Relaxed structures from a DFT study of one Ne atom in porous organosilicate glass (SiCOH) with two methyl groups to three Si (modelled as Si27C18O45H54)

They can include metastable forms, forms that only their symmetry keeps from distorting, and reference structures, such as a clean host or a free molecule. Many lattices were held, and may come from another functional. Learned potentials proposed many of the starting structures, and made any amorphous part.

A cell of the film with one added Ne (18 C, 54 H, 1 Ne, 45 O and 27 Si atoms), relaxed in r2SCAN+rVV10:
145
Lattice="12.5733 0.129 0.0919 0.1428 13.7754 0.4231 0.101 0.4051 12.913" pbc="T T T"
Si 7.797 1.095 0.328
C 9.554 1.616 0.313
O 2.638 4.59 0.283
O 0.187 2.27 0.517
H 9.818 5.585 0.632
Si 1.883 5.934 0.757
O 0.483 8.837 0.76
O 6.873 2.3 0.926
O 0.297 5.607 0.971
H 9.929 1.792 1.325
Si 5.315 2.517 1.325
H 10.349 4.05 1.341
Si 11.524 8.747 1.35
O 2.857 10.625 1.304
O 6.174 11.446 1.347
C 10.16 5.105 1.555
O 2.237 1.151 1.671
Si 10.105 11.381 1.744
O 7.743 13.566 1.689
Si 0.755 1.734 1.924
H 5.472 4.881 1.993
O 4.817 1.145 2.07
O 10.974 10.062 2.087
Si 11.684 5.924 2.165
H 3.668 6.862 2.18
H 9.352 5.166 2.291
C 2.611 6.609 2.309
O 8.611 11.174 2.311
Si 7.29 12.145 2.312
O 11.438 7.522 2.392
O 10.809 12.654 2.42
Si 3.427 0.488 2.547
C 5.125 3.952 2.458
O 12.405 0.701 2.631
H 2.076 7.523 2.591
H 4.069 4.081 2.717
O 3.642 12.674 2.746
Si 3.005 11.18 2.813
O 0.823 2.953 2.987
H 8.075 2.843 3.06
H 2.526 5.9 3.137
H 5.034 9.899 3.336
H 5.689 3.8 3.382
O 1.512 11.26 3.464
O 12.171 5.341 3.611
Si 11.409 13.503 3.64
C 4.06 10.048 3.809
O 10.078 0.593 3.888
H 3.575 9.071 3.907
O 3.165 0.805 4.111
C 8.149 2.654 4.135
O 10.959 3.073 4.095
Si 12.39 3.821 4.112
C 6.756 12.337 4.059
H 5.839 12.918 4.161
H 7.373 1.927 4.397
H 6.617 11.368 4.545
Si 9.811 2.033 4.593
H 7.559 12.865 4.588
H 7.932 3.589 4.663
H 4.223 10.446 4.817
O 12.053 12.544 4.769
Si 0.883 11.624 4.924
Si 2.556 0.237 5.512
O 0.456 3.7 5.5
H 12.472 9.57 5.491
O 1.943 12.598 5.688
C 0.568 10.124 5.931
O 1.458 1.305 6.041
H 1.498 9.589 6.147
O 9.937 1.855 6.197
H 4.9 13.214 6.617
Si 0.873 2.665 6.698
H 4.36 0.935 7.042
H 12.673 10.514 6.977
H 10.264 4.842 7.095
H 9.072 12.995 7.114
C 4.09 13.761 7.111
H 3.04 3.667 7.258
O 12.106 2.414 7.624
Si 10.477 2.454 7.611
H 10.736 12.681 7.603
C 2.107 3.469 7.797
H 8.78 4.212 7.835
C 9.873 4.173 7.87
C 9.697 12.669 7.95
H 3.779 13.179 7.981
H 1.733 4.427 8.172
H 9.432 11.636 8.197
H 2.341 2.842 8.665
O 9.937 1.468 8.774
H 10.193 4.563 8.841
H 0.415 13.621 9.086
H 10.519 7.983 9.22
H 1.575 12.275 9.157
H 2.13 13.951 9.329
Si 9.462 13.753 9.418
Ne 5.982 7.652 9.594
C 1.323 13.254 9.577
H 5.039 1.53 9.683
O 7.882 13.886 9.774
H 12.516 3.661 9.888
H 4.51 4.178 9.943
H 4.744 13.586 10.029
C 5.064 0.581 10.229
H 3.348 5.494 10.199
C 10.263 7.834 10.273
H 9.178 7.936 10.378
H 10.538 6.811 10.547
C 4.103 4.87 10.687
O 10.249 13.158 10.711
H 11.139 3.121 10.853
C 12.13 3.58 10.908
O 10.716 10.566 10.929
H 4.915 5.524 11.019
H 4.452 0.695 11.131
O 0.189 8.746 11.122
Si 6.93 13.895 11.096
H 12.03 4.589 11.325
Si 11.134 9.043 11.336
Si 1.094 13.183 11.401
O 0.596 0.878 11.544
H 6.999 9.359 11.489
O 2.236 2.935 11.614
Si 10.881 12.019 11.637
O 7.398 1.186 11.731
O 6.996 12.406 11.754
Si 0.697 2.461 11.862
O 2.404 10 11.884
O 12.454 12.295 11.891
Si 3.39 3.962 12.119
O 2.432 12.631 12.147
O 4.679 11.274 12.233
Si 1.334 8.861 12.272
O 2.093 7.442 12.461
C 7.032 9.689 12.532
Si 3.121 11.252 12.631
H 9.775 2.946 12.655
Si 6.234 11.336 12.706
H 10.286 1.252 12.768
H 8.08 9.73 12.846
O 4.554 3.125 12.877
O 10.75 8.821 12.921
H 6.524 8.935 13.143
O 10.12 12.015 13.06

A cell of the film with one added Ne (18 C, 54 H, 1 Ne, 45 O and 27 Si atoms), relaxed in r2SCAN+rVV10:
145
Lattice="12.5733 0.129 0.0919 0.1428 13.7754 0.4231 0.101 0.4051 12.913" pbc="T T T"
Si 7.792 1.095 0.326
C 9.548 1.619 0.31
O 2.635 4.599 0.284
O 0.184 2.278 0.518
H 9.818 5.586 0.629
Si 1.882 5.943 0.759
O 0.481 8.843 0.764
O 6.868 2.301 0.923
O 0.295 5.617 0.97
H 9.923 1.795 1.323
Si 5.311 2.52 1.325
H 10.351 4.052 1.34
O 2.851 10.626 1.313
O 6.178 11.442 1.348
Si 11.521 8.751 1.351
C 10.16 5.107 1.553
O 2.234 1.156 1.67
Si 10.102 11.385 1.745
O 7.74 13.568 1.69
Si 0.753 1.74 1.924
H 5.47 4.885 1.99
O 4.813 1.15 2.071
O 10.972 10.067 2.087
Si 11.681 5.929 2.164
H 3.668 6.869 2.181
H 9.351 5.167 2.287
C 2.611 6.617 2.31
O 8.612 11.179 2.321
Si 7.289 12.147 2.314
O 11.434 7.526 2.393
O 10.811 12.659 2.417
Si 3.422 0.492 2.547
C 5.123 3.957 2.457
O 12.404 0.707 2.632
H 2.076 7.53 2.593
H 4.069 4.086 2.718
O 3.638 12.678 2.748
Si 3.001 11.184 2.821
O 0.822 2.958 2.989
H 8.076 2.852 3.055
H 2.526 5.906 3.138
H 5.031 9.905 3.339
H 5.689 3.805 3.38
O 1.51 11.266 3.474
O 12.169 5.345 3.61
Si 11.407 13.509 3.639
C 4.058 10.053 3.815
O 10.073 0.598 3.883
H 3.574 9.076 3.914
O 3.158 0.81 4.111
C 8.147 2.661 4.129
O 10.958 3.077 4.095
Si 12.389 3.826 4.113
C 6.751 12.342 4.059
H 5.832 12.92 4.158
H 7.37 1.934 4.389
H 6.614 11.373 4.548
Si 9.808 2.038 4.59
H 7.551 12.872 4.589
H 7.929 3.595 4.658
H 4.225 10.451 4.822
O 12.049 12.552 4.771
Si 0.878 11.632 4.931
Si 2.552 0.244 5.514
O 0.453 3.706 5.501
H 12.463 9.579 5.498
O 1.937 12.605 5.696
C 0.559 10.133 5.939
O 1.456 1.314 6.044
O 9.932 1.857 6.194
H 1.489 9.597 6.156
H 4.899 13.224 6.615
Si 0.868 2.673 6.7
H 4.359 0.946 7.039
H 12.663 10.523 6.985
H 10.242 4.838 7.08
H 9.064 12.997 7.111
C 4.089 13.771 7.11
H 3.033 3.674 7.265
O 12.1 2.418 7.623
Si 10.47 2.454 7.609
H 10.726 12.681 7.602
C 2.099 3.477 7.803
H 8.772 4.211 7.849
C 9.866 4.174 7.866
C 9.687 12.67 7.948
H 3.78 13.19 7.981
H 1.724 4.435 8.176
H 9.42 11.637 8.195
H 2.331 2.85 8.671
O 9.93 1.468 8.771
H 10.201 4.571 8.829
H 0.427 13.61 9.079
H 10.511 7.994 9.218
H 1.591 12.27 9.176
H 2.138 13.95 9.341
Ne 6.718 6.917 9.433
Si 9.451 13.755 9.415
C 1.33 13.252 9.585
H 5.026 1.523 9.691
O 7.871 13.888 9.771
H 12.509 3.684 9.892
H 4.533 4.201 9.956
H 4.736 13.578 10.036
C 5.055 0.573 10.236
H 3.34 5.492 10.194
C 10.267 7.837 10.273
H 9.184 7.929 10.392
H 10.555 6.815 10.539
C 4.101 4.884 10.693
O 10.235 13.16 10.711
H 11.132 3.149 10.86
C 12.126 3.603 10.913
O 10.712 10.57 10.929
H 4.894 5.557 11.034
H 4.445 0.684 11.139
O 0.19 8.757 11.123
Si 6.924 13.892 11.096
H 12.032 4.611 11.333
Si 11.135 9.049 11.336
Si 1.083 13.195 11.407
O 0.582 0.894 11.534
H 6.91 9.333 11.485
O 2.231 2.945 11.613
Si 10.87 12.024 11.638
O 7.393 1.184 11.73
O 6.996 12.401 11.753
Si 0.691 2.475 11.861
O 2.4 10.014 11.889
O 12.442 12.308 11.893
Si 3.387 3.97 12.12
O 4.665 11.307 12.24
O 2.413 12.646 12.169
Si 1.332 8.872 12.275
O 2.093 7.453 12.463
C 6.987 9.678 12.521
Si 3.11 11.268 12.642
H 9.767 2.95 12.654
Si 6.223 11.34 12.705
H 10.281 1.256 12.765
H 8.046 9.702 12.798
O 4.548 3.129 12.877
O 10.75 8.826 12.921
O 10.11 12.017 13.062
H 6.488 8.942 13.16

A cell of the film with one added Ne (18 C, 54 H, 1 Ne, 45 O and 27 Si atoms), relaxed in r2SCAN+rVV10:
145
Lattice="13.3844 -0.1208 0.0651 -0.1024 13.5384 -0.6705 0.1121 -0.6492 11.4552" pbc="T T T"
C 0.897 7.905 0.188
C 7.532 11.946 0.186
O 10.363 12.139 0.192
O 6.136 4.778 0.327
H 11.305 5.258 0.3
H 0.486 6.891 0.25
H 2.726 0.243 0.38
H 7.536 10.865 0.359
Si 8.51 2.007 0.521
H 0.118 8.617 0.478
Si 11.828 11.521 0.515
H 1.85 12.393 0.469
H 6.613 12.354 0.62
C 2.614 13.161 0.612
H 3.587 12.666 0.677
O 12.24 1.339 0.778
O 5.077 1.604 0.882
H 1.712 7.967 0.911
Si 9.025 12.723 0.925
O 12.691 12.626 1.35
O 9.111 0.805 1.411
O 11.724 10.179 1.4
O 7.891 3.148 1.485
Ne 2 4.256 1.485
H 1.764 10.463 1.533
Si 6.72 4.265 1.758
Si 12.748 0.716 2.176
H 8.237 6.13 2.167
H 2.832 9.236 2.218
C 2.299 10.164 2.438
O 0.846 1.377 2.468
Si 4.979 2.002 2.457
H 11.071 7.349 2.459
H 9.605 8.338 2.498
O 9.106 12.381 2.507
O 5.515 3.539 2.599
H 3.047 10.935 2.65
Si 2.309 0.701 2.715
C 7.407 5.67 2.712
O 3.414 1.891 2.889
H 6.647 6.436 2.888
C 10.568 8.163 2.99
Si 11.579 9.697 2.956
H 7.056 0.876 3.174
O 11.711 1.15 3.335
H 5.638 -0.147 3.49
C 6.011 0.883 3.499
O 13.059 9.409 3.543
H 7.786 5.335 3.683
O 10.869 10.887 3.808
Si 1.179 9.967 3.893
H 2.013 5.385 4.021
H 10.367 7.831 4.013
Si 9.717 12.026 3.971
O 2.238 -0.114 4.131
H 4.746 8.355 4.15
H 5.995 1.233 4.537
H 3.484 4.531 4.499
Si 1.113 12.958 4.632
H 4.648 10.049 4.654
H 7.891 10.552 4.704
O 1.122 11.354 4.741
H 1.895 3.805 4.788
C 2.453 4.746 4.795
Si 11.795 0.746 4.92
O 1.761 8.821 4.889
C 4.618 9.017 5.013
O 13.111 -0.193 5.057
C 8.375 11.456 5.088
H 7.609 12.231 5.189
O 10.498 -0.172 5.276
H 12.263 7.569 5.531
H 12.686 2.898 5.634
H 3.44 2.443 5.731
H 5.474 8.867 5.679
Si 3.04 8.613 5.877
C 11.906 2.22 5.999
H 10.969 2.782 6.047
H 4.196 11.989 5.997
H 4.445 1.055 6.138
H 8.768 11.237 6.086
O 3.073 7.065 6.331
Si 2.339 5.617 6.405
H 5.603 12.956 6.486
C 3.836 1.858 6.564
C 12.336 7.918 6.565
H 12.951 8.822 6.565
O 1.681 0.011 6.719
O 0.768 5.822 6.78
C 4.918 12.163 6.802
H 11.331 8.178 6.911
H 5.503 11.247 6.931
H 12.184 1.931 7.018
H 4.48 2.509 7.163
O 2.858 9.541 7.191
H 11.739 11.985 7.192
H 9.742 0.765 7.412
Si 2.502 1.109 7.582
O 3.097 4.804 7.605
Si 13.055 6.608 7.635
H 11.22 10.391 7.768
O 1.43 2.212 8.122
O 11.837 5.633 8.13
C 11.52 11.393 8.088
H 8.355 1.547 8.198
H 7.403 3.931 8.185
C 9.265 0.965 8.375
O 0.832 10.719 8.366
Si 4.081 12.623 8.38
Si 2.328 10.145 8.587
H 10.675 11.856 8.607
H 8.957 0.008 8.808
O 3.131 0.311 8.856
O 10.733 3.345 8.947
O 0.403 7.382 8.874
O 3.329 11.337 9.03
C 7.496 4.247 9.229
Si 3.284 4.989 9.207
H 7.631 5.334 9.23
Si 12.986 11.314 9.193
Si 11.788 4.53 9.323
O 13.285 3.902 9.401
Si 10.387 1.861 9.518
Si 1.128 3 9.505
H 8.401 3.804 9.644
O 4.814 4.792 9.647
O 2.799 6.464 9.622
O 0.084 12.921 9.6
O 11.797 1.062 9.686
O 2.292 9.019 9.748
Si 1.623 7.542 9.939
O 5.546 2.263 10.041
O 2.421 3.844 9.968
O 5.308 -0.404 10.106
Si 5.994 3.835 10.199
O 0.766 1.917 10.649
O 12.657 10.491 10.574
H 7.597 11.469 10.562
Si 12.967 0.698 10.738
Si 5.85 0.897 10.87
C 11.262 5.295 10.915
H 10.19 5.521 10.869
O 7.456 0.744 11.025
O 9.736 2.018 11.01
H 11.793 6.228 11.12

A cell of the film with one added Ne (18 C, 54 H, 1 Ne, 45 O and 27 Si atoms), relaxed in r2SCAN+rVV10:
145
Lattice="13.3844 -0.1208 0.0651 -0.1024 13.5384 -0.6705 0.1121 -0.6492 11.4552" pbc="T T T"
C 0.896 7.932 0.195
C 7.532 11.939 0.167
O 10.36 12.134 0.189
O 6.123 4.775 0.335
H 11.326 5.235 0.329
H 0.475 6.923 0.261
H 7.536 10.858 0.336
H 2.711 0.242 0.369
Si 8.51 2.001 0.518
H 0.121 8.652 0.476
Si 11.826 11.519 0.509
H 1.842 12.392 0.466
H 6.609 12.345 0.594
C 2.604 13.163 0.603
H 3.579 12.67 0.668
O 12.235 1.337 0.765
O 5.067 1.612 0.863
H 1.708 7.991 0.922
Si 9.018 12.715 0.92
O 12.688 12.626 1.34
O 9.104 0.798 1.413
O 11.726 10.178 1.396
O 7.893 3.148 1.477
Ne 0.769 4.451 1.511
H 1.784 10.473 1.54
Si 6.719 4.258 1.76
Si 12.741 0.716 2.165
H 8.223 6.136 2.173
H 2.85 9.248 2.232
Si 4.971 1.995 2.441
C 2.315 10.177 2.448
O 0.836 1.382 2.458
H 11.099 7.347 2.46
H 9.623 8.321 2.506
O 9.091 12.366 2.501
O 5.521 3.524 2.603
Si 2.3 0.707 2.704
C 7.403 5.661 2.72
H 3.061 10.95 2.66
O 3.404 1.899 2.87
H 6.635 6.418 2.91
C 10.59 8.156 2.994
Si 11.587 9.7 2.954
H 7.034 0.838 3.146
O 11.704 1.149 3.323
H 5.605 -0.175 3.444
C 5.989 0.852 3.471
O 13.069 9.43 3.543
H 7.793 5.321 3.684
O 10.864 10.885 3.801
Si 1.189 9.981 3.898
H 2.005 5.377 4.032
H 10.399 7.823 4.017
Si 9.709 12.02 3.964
O 2.231 -0.102 4.123
H 4.746 8.319 4.161
H 5.976 1.185 4.514
H 3.474 4.524 4.518
Si 1.109 12.97 4.627
H 4.672 10.017 4.658
H 7.897 10.536 4.708
H 1.885 3.798 4.803
C 2.442 4.74 4.809
O 1.136 11.366 4.75
Si 11.787 0.741 4.909
O 1.764 8.831 4.893
O 13.1 -0.202 5.045
C 4.625 8.986 5.022
C 8.375 11.445 5.088
H 7.602 12.214 5.19
O 10.487 -0.173 5.262
H 12.257 7.563 5.547
H 12.681 2.893 5.624
H 3.45 2.467 5.733
H 5.476 8.825 5.691
Si 3.039 8.609 5.883
C 11.901 2.215 5.989
H 10.964 2.778 6.037
H 4.165 11.985 5.987
H 4.441 1.066 6.128
H 8.774 11.232 6.085
O 3.048 7.064 6.346
Si 2.32 5.613 6.419
H 5.579 12.954 6.454
C 3.84 1.872 6.561
C 12.333 7.918 6.578
H 12.951 8.82 6.571
O 1.667 0.044 6.707
O 0.747 5.811 6.786
C 4.896 12.164 6.782
H 11.329 8.183 6.925
H 5.481 11.248 6.911
H 12.179 1.926 7.008
H 4.491 2.51 7.165
O 2.868 9.546 7.192
H 11.742 11.981 7.182
H 9.739 0.794 7.398
Si 2.499 1.129 7.575
O 3.076 4.808 7.624
Si 13.052 6.611 7.651
H 11.223 10.385 7.753
O 1.438 2.237 8.122
C 11.521 11.386 8.076
H 8.353 1.565 8.197
H 7.458 3.952 8.216
O 11.834 5.649 8.168
C 9.265 0.982 8.365
O 0.832 10.711 8.363
Si 4.075 12.632 8.366
Si 2.333 10.15 8.585
H 10.673 11.846 8.593
H 8.96 0.019 8.787
O 3.125 0.321 8.845
O 0.422 7.386 8.876
O 10.738 3.353 8.962
O 3.324 11.35 9.025
Si 3.284 4.993 9.223
Si 12.984 11.308 9.185
C 7.518 4.27 9.261
H 7.642 5.358 9.266
O 13.291 3.912 9.422
Si 11.792 4.535 9.351
Si 10.39 1.864 9.516
Si 1.134 3.007 9.516
O 4.821 4.792 9.639
O 2.81 6.468 9.649
O 0.081 12.915 9.59
O 11.8 1.061 9.673
H 8.418 3.837 9.7
O 2.306 9.026 9.75
Si 1.635 7.551 9.949
O 5.563 2.269 10.026
O 2.426 3.847 9.994
O 5.31 -0.395 10.083
Si 6.001 3.842 10.202
H 7.607 11.467 10.543
O 0.771 1.907 10.641
O 12.651 10.488 10.566
Si 12.967 0.694 10.727
Si 5.852 0.901 10.856
H 10.198 5.502 10.921
O 7.456 0.737 11.023
O 9.741 2.006 11.01
C 11.271 5.281 10.954
H 11.799 6.214 11.164

A cell of the film with one added Ne (18 C, 54 H, 1 Ne, 45 O and 27 Si atoms), relaxed in r2SCAN+rVV10:
145
Lattice="13.3844 -0.1208 0.0651 -0.1024 13.5384 -0.6705 0.1121 -0.6492 11.4552" pbc="T T T"
C 0.9 7.917 0.197
C 7.536 11.941 0.166
O 10.364 12.137 0.191
O 6.134 4.771 0.331
H 11.306 5.244 0.312
H 0.492 6.902 0.265
H 7.54 10.86 0.335
H 2.711 0.243 0.372
Si 8.51 2.004 0.521
H 0.12 8.628 0.483
Si 11.83 11.52 0.512
H 1.846 12.393 0.471
H 6.613 12.347 0.593
C 2.606 13.166 0.607
H 3.582 12.675 0.672
O 12.231 1.333 0.771
O 5.062 1.616 0.865
H 1.716 7.984 0.919
Si 9.022 12.718 0.92
Ne 3.236 5.428 1.273
O 12.692 12.625 1.347
O 9.108 0.8 1.411
O 11.727 10.177 1.395
O 7.897 3.149 1.485
H 1.781 10.462 1.533
Si 6.722 4.26 1.76
Si 12.741 0.715 2.171
H 8.223 6.14 2.176
H 2.85 9.242 2.228
Si 4.97 2 2.443
C 2.313 10.17 2.442
O 0.836 1.384 2.462
H 11.093 7.347 2.457
H 9.62 8.325 2.505
O 9.094 12.37 2.501
O 5.52 3.529 2.602
Si 2.301 0.709 2.707
C 7.4 5.666 2.72
H 3.058 10.944 2.651
O 3.404 1.901 2.877
H 6.631 6.423 2.903
C 10.587 8.157 2.991
Si 11.587 9.699 2.953
H 7.035 0.846 3.146
O 11.704 1.145 3.33
H 5.609 -0.17 3.446
C 5.99 0.857 3.472
O 13.069 9.425 3.542
H 7.785 5.329 3.687
O 10.866 10.885 3.799
Si 1.19 9.976 3.894
H 1.991 5.366 4.03
H 10.395 7.824 4.015
Si 9.71 12.019 3.965
O 2.231 -0.103 4.125
H 4.751 8.334 4.161
H 5.979 1.191 4.515
H 3.474 4.53 4.503
Si 1.111 12.965 4.629
H 4.669 10.03 4.662
H 7.898 10.533 4.705
O 1.137 11.361 4.746
H 1.895 3.789 4.807
C 2.443 4.736 4.805
Si 11.788 0.738 4.915
O 1.766 8.827 4.89
C 4.626 8.998 5.023
O 13.102 -0.205 5.052
C 8.375 11.442 5.085
H 7.601 12.209 5.188
O 10.488 -0.176 5.267
H 12.265 7.567 5.541
H 12.682 2.889 5.63
H 3.451 2.468 5.747
H 5.477 8.839 5.693
Si 3.041 8.609 5.881
C 11.902 2.212 5.996
H 10.966 2.775 6.045
H 4.169 11.982 5.993
H 4.439 1.063 6.134
H 8.773 11.228 6.082
O 3.06 7.061 6.335
Si 2.328 5.612 6.413
H 5.581 12.954 6.459
C 3.84 1.867 6.571
C 12.341 7.921 6.573
H 12.961 8.821 6.568
O 1.673 0.033 6.711
O 0.757 5.815 6.786
C 4.901 12.162 6.788
H 11.337 8.188 6.919
H 5.487 11.247 6.915
H 12.182 1.922 7.014
H 4.492 2.501 7.179
O 2.862 9.538 7.194
H 11.742 11.984 7.186
H 9.738 0.785 7.402
Si 2.499 1.119 7.582
O 3.086 4.807 7.617
Si 13.054 6.611 7.646
H 11.228 10.388 7.759
O 1.432 2.222 8.129
O 11.833 5.645 8.149
C 11.524 11.39 8.081
H 8.351 1.556 8.198
H 7.444 3.947 8.203
C 9.263 0.975 8.369
O 0.836 10.719 8.365
Si 4.079 12.626 8.373
Si 2.333 10.146 8.588
H 10.676 11.85 8.598
H 8.96 0.013 8.793
O 3.125 0.312 8.852
O 0.413 7.381 8.88
O 10.734 3.351 8.954
O 3.332 11.339 9.029
C 7.511 4.265 9.248
Si 3.284 4.992 9.218
Si 12.988 11.315 9.188
Si 11.787 4.535 9.336
H 7.635 5.354 9.252
O 13.287 3.91 9.409
Si 10.387 1.864 9.516
Si 1.128 3.006 9.514
O 4.817 4.792 9.646
O 2.807 6.467 9.641
O 0.085 12.924 9.592
O 11.797 1.064 9.679
H 8.413 3.832 9.68
O 2.297 9.023 9.753
Si 1.629 7.546 9.948
O 5.557 2.268 10.026
O 2.422 3.848 9.983
O 5.311 -0.398 10.09
Si 6 3.839 10.199
H 7.612 11.469 10.542
O 12.658 10.494 10.569
Si 12.964 0.699 10.734
O 0.762 1.92 10.654
Si 5.849 0.902 10.86
C 11.264 5.289 10.934
H 10.193 5.52 10.892
O 7.453 0.742 11.028
O 9.736 2.012 11.01
H 11.799 6.218 11.145

A cell of the film with one added Ne (18 C, 54 H, 1 Ne, 45 O and 27 Si atoms), relaxed in r2SCAN+rVV10:
145
Lattice="13.3844 -0.1208 0.0651 -0.1024 13.5384 -0.6705 0.1121 -0.6492 11.4552" pbc="T T T"
H 0.462 6.918 0.249
C 0.88 7.928 0.181
C 7.537 11.945 0.17
O 10.366 12.142 0.192
O 6.111 4.784 0.349
H 11.334 5.29 0.305
H 7.542 10.864 0.342
H 2.712 0.245 0.374
Si 8.506 2.004 0.518
H 0.103 8.647 0.458
Si 11.83 11.519 0.505
H 1.846 12.392 0.468
H 6.615 12.352 0.598
C 2.606 13.164 0.608
H 3.582 12.674 0.672
O 12.23 1.334 0.777
O 5.078 1.604 0.881
H 1.691 7.992 0.909
Si 9.024 12.723 0.921
O 12.701 12.619 1.337
O 9.109 0.805 1.412
O 11.727 10.176 1.389
O 7.878 3.144 1.478
H 1.777 10.473 1.534
Si 6.713 4.26 1.769
Si 12.743 0.707 2.172
H 8.246 6.111 2.181
H 2.846 9.245 2.219
C 2.313 10.174 2.439
O 0.836 1.379 2.468
Si 4.974 1.994 2.457
Ne 10.687 3.864 2.528
H 11.119 7.337 2.45
H 9.638 8.303 2.484
O 9.095 12.376 2.502
O 5.516 3.527 2.615
H 3.061 10.945 2.649
Si 2.301 0.703 2.711
C 7.418 5.652 2.729
O 3.406 1.893 2.882
H 6.665 6.423 2.921
Si 11.588 9.694 2.947
C 10.602 8.144 2.979
H 7.04 0.848 3.164
O 11.704 1.122 3.334
H 5.617 -0.169 3.469
C 5.996 0.859 3.492
O 13.071 9.433 3.54
H 7.804 5.304 3.692
O 10.855 10.873 3.794
Si 1.194 9.974 3.894
H 2.036 5.374 4.019
H 10.403 7.809 4.002
Si 9.705 12.012 3.965
O 2.23 -0.11 4.127
H 4.752 8.329 4.159
H 5.985 1.196 4.534
H 3.504 4.527 4.521
Si 1.114 12.957 4.635
H 4.668 10.027 4.654
H 7.886 10.529 4.694
H 1.914 3.798 4.795
C 2.469 4.741 4.803
O 1.153 11.353 4.757
Si 11.79 0.719 4.92
O 1.77 8.816 4.88
C 4.627 8.996 5.018
O 13.101 -0.227 5.057
C 8.364 11.436 5.079
H 7.593 12.206 5.179
O 10.488 -0.19 5.277
H 12.266 7.567 5.521
H 12.696 2.869 5.625
H 3.447 2.469 5.75
H 5.479 8.841 5.688
Si 3.042 8.609 5.877
C 11.911 2.198 5.993
H 10.979 2.769 6.037
H 4.175 11.988 5.994
H 4.434 1.063 6.136
H 8.758 11.219 6.077
O 3.063 7.065 6.346
Si 2.333 5.614 6.41
H 5.584 12.961 6.466
C 3.837 1.868 6.574
C 12.338 7.918 6.554
H 12.956 8.82 6.553
O 1.671 0.035 6.713
O 0.757 5.814 6.766
C 4.904 12.168 6.792
H 11.333 8.183 6.898
H 5.491 11.254 6.92
H 12.186 1.914 7.014
H 4.49 2.502 7.18
O 2.858 9.55 7.182
H 11.741 11.997 7.18
H 9.731 0.794 7.403
Si 2.496 1.121 7.586
O 3.079 4.805 7.62
Si 13.053 6.608 7.625
H 11.23 10.396 7.744
O 1.429 2.223 8.133
O 11.833 5.64 8.128
C 11.522 11.398 8.072
H 8.344 1.564 8.201
H 7.451 3.956 8.231
C 9.256 0.982 8.37
O 0.833 10.728 8.357
Si 4.076 12.629 8.375
Si 2.328 10.151 8.579
H 10.671 11.853 8.589
H 8.953 0.019 8.793
O 3.122 0.314 8.855
O 0.41 7.379 8.86
O 10.732 3.353 8.953
O 3.328 11.341 9.026
Si 3.279 4.992 9.219
Si 12.984 11.321 9.182
C 7.511 4.271 9.277
Si 11.785 4.541 9.325
H 7.636 5.359 9.285
O 13.285 3.917 9.405
Si 10.381 1.869 9.518
Si 1.123 3.01 9.516
O 4.813 4.791 9.646
O 2.801 6.468 9.638
O 0.079 12.927 9.594
O 11.788 1.063 9.685
H 8.41 3.836 9.715
O 2.29 9.024 9.739
Si 1.621 7.548 9.935
O 5.556 2.27 10.046
O 2.417 3.85 9.989
O 5.304 -0.396 10.097
Si 5.993 3.844 10.216
H 7.611 11.47 10.546
O 12.651 10.493 10.559
Si 12.958 0.702 10.738
O 0.751 1.926 10.656
Si 5.851 0.899 10.869
C 11.259 5.311 10.915
H 10.182 5.508 10.883
O 7.457 0.734 11.022
O 9.732 2.021 11.012
H 11.769 6.261 11.1
